Relaxed structures from a DFT study of one Ti atom on free-standing graphene with a four-atom hole (one C and its three neighbours)

They can include metastable forms and reference structures, such as a clean host or a free molecule. Learned potentials proposed many of the starting structures, and made any amorphous part.

A slab (C68Ti, net moment 3 μB), relaxed in r2SCAN+rVV10:
69
Lattice="14.7285 0 0 -7.3642 12.7552 0 0 0 14" pbc="T T F"
C 8.578 10.567 6.739
C -4.926 9.902 6.834
C -3.682 7.787 6.926
C 8.589 7.759 6.933
C -2.469 8.524 6.943
C 9.814 8.482 6.891
C -3.721 10.637 6.933
C 5.072 12.717 6.91
C 4.831 0.001 7.029
C 7.363 0.003 7.016
C 9.894 0.001 7.002
C 2.215 1.383 7.049
C 4.814 1.41 7.035
C 7.363 1.413 7.014
C 9.911 1.41 6.995
C 12.514 1.376 6.98
C 3.542 2.104 7.031
C 6.094 2.106 7.026
C 8.632 2.107 7.002
C 11.185 2.102 6.999
C -0.954 2.179 6.995
C 0.952 2.179 7.032
C 3.621 3.519 7.04
C 6.114 3.518 7.027
C 8.611 3.517 6.996
C 11.106 3.517 6.986
C -1.166 3.566 6.998
C 1.163 3.568 7.029
C -2.416 4.249 6.983
C 2.413 4.25 7.044
C 4.875 4.221 7.043
C 7.362 4.217 7.011
C 9.85 4.22 6.981
C -0.001 4.347 7.014
C 7.362 5.633 7.009
C 9.834 5.639 6.96
C -2.439 5.672 6.971
C -0.002 5.73 7.014
C 8.595 6.341 6.964
C -3.674 6.365 6.951
C -1.234 6.42 6.986
C 1.231 6.42 7.042
C -1.235 7.83 6.98
C 1.23 7.83 7.049
C 7.362 8.45 7.009
C -0.002 8.537 7.015
C -2.484 9.943 6.958
C 7.361 9.892 7.001
C -0.001 9.951 7.016
C -1.246 10.652 7.001
C 1.241 10.652 7.031
C -3.803 12.064 7.035
C -1.263 12.065 7.013
C 1.259 12.064 7.019
C 3.801 12.063 6.995
Ti 7.373 12.114 7.022
C 4.89 5.639 7.063
C 2.436 5.675 7.055
C 6.129 6.34 7.054
C 3.67 6.366 7.075
C 3.679 7.787 7.099
C 6.133 7.76 7.084
C 2.464 8.524 7.085
C 4.91 8.481 7.128
C 2.478 9.945 7.071
C 3.715 10.635 7.093
C -5.077 12.72 7.122
C 4.919 9.901 7.181
C 6.143 10.569 7.261

A slab (C68Ti), relaxed in r2SCAN+rVV10:
69
Lattice="14.7285 0 0 -7.3642 12.7552 0 0 0 14" pbc="T T F"
C 4.914 10.013 6.047
C 3.748 12.032 6.042
C 7.359 0.014 6.13
C 9.872 0.003 6.108
C 2.075 1.216 6.137
C 12.659 1.249 6.125
C 4.799 1.406 6.138
C 7.361 1.431 6.136
C 9.921 1.41 6.13
C 3.492 2.034 6.138
C 11.237 2.04 6.138
C -0.862 2.097 6.141
C 0.859 2.095 6.136
C 6.087 2.125 6.14
C 8.637 2.126 6.139
C 1.157 3.509 6.14
C 3.602 3.48 6.138
C 6.113 3.548 6.142
C 11.123 3.484 6.148
C 8.611 3.55 6.146
C 2.401 4.218 6.137
C 4.868 4.235 6.139
C 9.854 4.238 6.15
C -0.004 4.301 6.146
C 7.363 4.269 6.146
C -0.003 5.696 6.143
C 2.439 5.66 6.133
C 4.904 5.687 6.135
C 7.364 5.709 6.146
C -1.234 6.395 6.147
C 1.226 6.392 6.133
C 3.676 6.392 6.128
C 6.144 6.443 6.138
C -1.236 7.809 6.142
C 1.222 7.806 6.123
C 3.691 7.827 6.112
C 6.165 7.914 6.129
C 8.562 7.918 6.15
C -2.46 8.516 6.147
C -0.006 8.519 6.129
C 2.446 8.515 6.106
C 4.922 8.574 6.107
C 7.368 8.739 6.139
C -2.45 9.932 6.144
C -0.009 9.938 6.124
C 2.423 9.921 6.093
C 7.394 10.365 6.127
C -3.658 10.629 6.147
C -1.232 10.648 6.135
C 1.217 10.644 6.107
C 3.647 10.628 6.051
C -5.995 10.987 6.142
C 5.996 11.007 6.074
C -3.762 12.03 6.141
C -1.259 12.065 6.135
C 1.243 12.066 6.115
C -5.135 12.48 6.138
C 5.15 12.472 6.073
C -2.526 12.752 6.139
C -1.164 3.522 6.15
C -2.405 4.222 6.152
C -2.447 5.667 6.152
C 9.819 5.687 6.153
C -3.682 6.396 6.153
C 8.581 6.443 6.15
C -3.696 7.83 6.153
C -4.927 8.589 6.153
C -4.913 10.013 6.152
Ti 4.773 11.284 7.958

A slab (C68Ti, net moment 3 μB), relaxed in r2SCAN+rVV10:
69
Lattice="14.7285 0 0 -7.3642 12.7552 0 0 0 14" pbc="T T F"
C 2.498 0.008 0.027
C 4.916 0.002 0.022
Ti 0.552 0.282 0.016
C 12.426 1.226 0.021
C 2.442 1.416 0.019
C 4.918 1.423 0.021
C 7.383 1.41 0.021
C 9.862 1.372 0.02
C -1.124 2.019 0.023
C 11.128 2.014 0.02
C 3.698 2.139 0.019
C 6.152 2.129 0.02
C 8.622 2.106 0.02
C 1.24 2.159 0.01
C -1.197 3.441 0.02
C 1.224 3.547 0.013
C 8.609 3.53 0.02
C 11.086 3.462 0.02
C 3.687 3.552 0.017
C 6.15 3.551 0.019
C -0.006 4.23 0.017
C 9.841 4.218 0.019
C 12.294 4.186 0.02
C 2.456 4.257 0.015
C 4.919 4.265 0.018
C 7.377 4.26 0.019
C -2.467 5.63 0.019
C -0.022 5.641 0.017
C 2.446 5.67 0.016
C 4.91 5.69 0.017
C 7.36 5.69 0.019
C 9.809 5.663 0.019
C -1.253 6.353 0.019
C 1.204 6.358 0.017
C 3.673 6.386 0.017
C 6.133 6.411 0.018
C 8.574 6.413 0.018
C 11.03 6.369 0.019
C -3.725 7.807 0.019
C -1.263 7.776 0.019
C 1.191 7.772 0.018
C 3.658 7.802 0.018
C 6.116 7.85 0.018
C 8.539 7.869 0.018
C -2.491 8.498 0.019
C -0.038 8.484 0.019
C 2.412 8.475 0.018
C 4.881 8.532 0.018
C 7.303 8.624 0.018
C 9.769 8.556 0.018
C -2.493 9.922 0.02
C -0.04 9.904 0.02
C 2.395 9.888 0.019
C -4.988 10 0.018
C 4.849 9.957 0.019
C 7.268 10.135 0.017
C -3.71 10.639 0.021
C -1.259 10.622 0.021
C 1.181 10.609 0.02
C 3.594 10.579 0.019
C -6.191 10.774 0.015
C 5.951 10.828 0.018
C -3.679 12.048 0.024
C -1.229 12.041 0.022
C 1.225 12.026 0.021
C 3.688 11.979 0.02
C 4.993 12.493 0.02
C 0.005 12.746 0.021
C 2.468 12.717 0.02

A slab (C68Ti, net moment 3 μB), relaxed in r2SCAN+rVV10:
69
Lattice="14.7285 0 0 -7.3642 12.7552 0 0 0 14" pbc="T T F"
C 6.142 10.574 6.747
C 4.919 9.906 6.833
C 2.216 1.387 6.947
C 3.671 6.371 6.945
C 3.679 7.792 6.922
C 6.133 7.765 6.93
C 2.465 8.528 6.935
C 4.91 8.486 6.89
C 2.478 9.949 6.942
C 3.715 10.64 6.917
C -5.076 12.725 6.874
C 4.832 0.006 6.962
C 7.363 0.008 6.977
C 9.894 0.006 6.994
C 4.815 1.415 6.957
C 7.364 1.418 6.976
C 9.911 1.415 6.998
C 12.513 1.381 7.016
C 3.543 2.109 6.966
C 6.095 2.111 6.966
C 8.632 2.112 6.99
C 11.185 2.106 6.996
C -0.955 2.183 7.004
C 0.954 2.183 6.969
C 3.621 3.524 6.964
C 6.114 3.523 6.971
C 8.612 3.522 6.999
C 11.107 3.522 7.012
C -1.165 3.57 7.007
C 1.164 3.572 6.978
C 4.876 4.226 6.962
C 7.363 4.222 6.989
C 9.85 4.225 7.018
C -2.416 4.254 7.021
C 2.414 4.254 6.967
C -0.001 4.351 6.997
C 4.891 5.644 6.951
C 7.363 5.638 6.996
C 9.835 5.644 7.043
C -2.439 5.677 7.036
C -0.001 5.734 7.002
C 2.436 5.679 6.963
C 6.129 6.346 6.958
C 8.596 6.346 7.04
C -1.234 6.424 7.026
C 1.231 6.424 6.978
C -1.235 7.834 7.031
C 1.231 7.834 6.971
C -0.002 8.541 6.999
C 7.362 8.455 6.998
C -2.483 9.948 7.041
C 7.361 9.899 7.002
C -0.001 9.955 6.991
C -1.245 10.656 6.998
C 1.241 10.656 6.975
C -3.802 12.068 6.958
C -1.263 12.069 6.98
C 1.26 12.068 6.979
C 3.8 12.067 7.005
Ti 7.374 12.121 6.971
C -3.674 6.37 7.054
C -3.682 7.792 7.078
C 8.59 7.764 7.071
C -2.469 8.529 7.062
C 9.815 8.487 7.11
C -3.72 10.642 7.061
C 5.072 12.722 7.086
C -4.925 9.908 7.161
C 8.579 10.573 7.253

A slab (C68Ti, net moment 4 μB), relaxed in r2SCAN+rVV10:
69
Lattice="14.7285 0 0 -7.3642 12.7552 0 0 0 14" pbc="T T F"
C 4.836 0.01 0.001
C 7.356 0.012 0.001
C 9.875 0.01 0.001
C 2.23 1.385 0.001
C 4.819 1.42 0.002
C 7.356 1.424 0.002
C 9.893 1.419 0.001
C 12.483 1.382 0.001
C 3.55 2.112 0.002
C 6.093 2.119 0.002
C 8.619 2.119 0.002
C 11.162 2.11 0.002
C -1.008 2.183 0.001
C 0.991 2.184 0.001
C 3.62 3.528 0.002
C 6.11 3.531 0.002
C 8.601 3.531 0.002
C 11.092 3.527 0.002
C -1.182 3.568 0.001
C 1.166 3.569 0.001
C 4.873 4.234 0.002
C 7.356 4.233 0.002
C 9.839 4.234 0.002
C -2.431 4.257 0.001
C -0.008 4.341 0.001
C 2.414 4.258 0.001
C -2.449 5.678 0.001
C -0.009 5.728 0.001
C 2.432 5.679 0.001
C 4.887 5.654 0.002
C 7.356 5.651 0.002
C 9.825 5.653 0.002
C -3.682 6.375 0.001
C -1.24 6.42 0.001
C 1.223 6.42 0.001
C 3.665 6.376 0.001
C 6.124 6.359 0.002
C 8.588 6.359 0.002
C -3.686 7.796 0.001
C -1.24 7.83 0
C 1.223 7.83 0.001
C 3.67 7.797 0.001
C 6.126 7.782 0.002
C 8.585 7.781 0.002
C -2.471 8.527 0.001
C -0.009 8.538 0
C 2.453 8.527 0.001
C 4.898 8.495 0.001
C 7.355 8.478 0.002
C 9.813 8.494 0.001
C -4.915 9.915 0.001
C -2.479 9.946 0.001
C 2.462 9.946 0.001
C 4.898 9.916 0.001
C 7.355 9.93 0.001
C -0.009 9.954 0.001
C -3.709 10.641 0.001
C 3.691 10.64 0.001
C 6.109 10.591 0.001
C 8.601 10.589 0.002
C -1.246 10.657 0.001
C 1.228 10.657 0.001
C -3.792 12.068 0.001
C -1.264 12.071 0.001
C 1.247 12.071 0.001
C 3.775 12.067 0.001
Ti 7.362 12.13 0.002
C -5.06 12.72 0.001
C 5.042 12.717 0.001
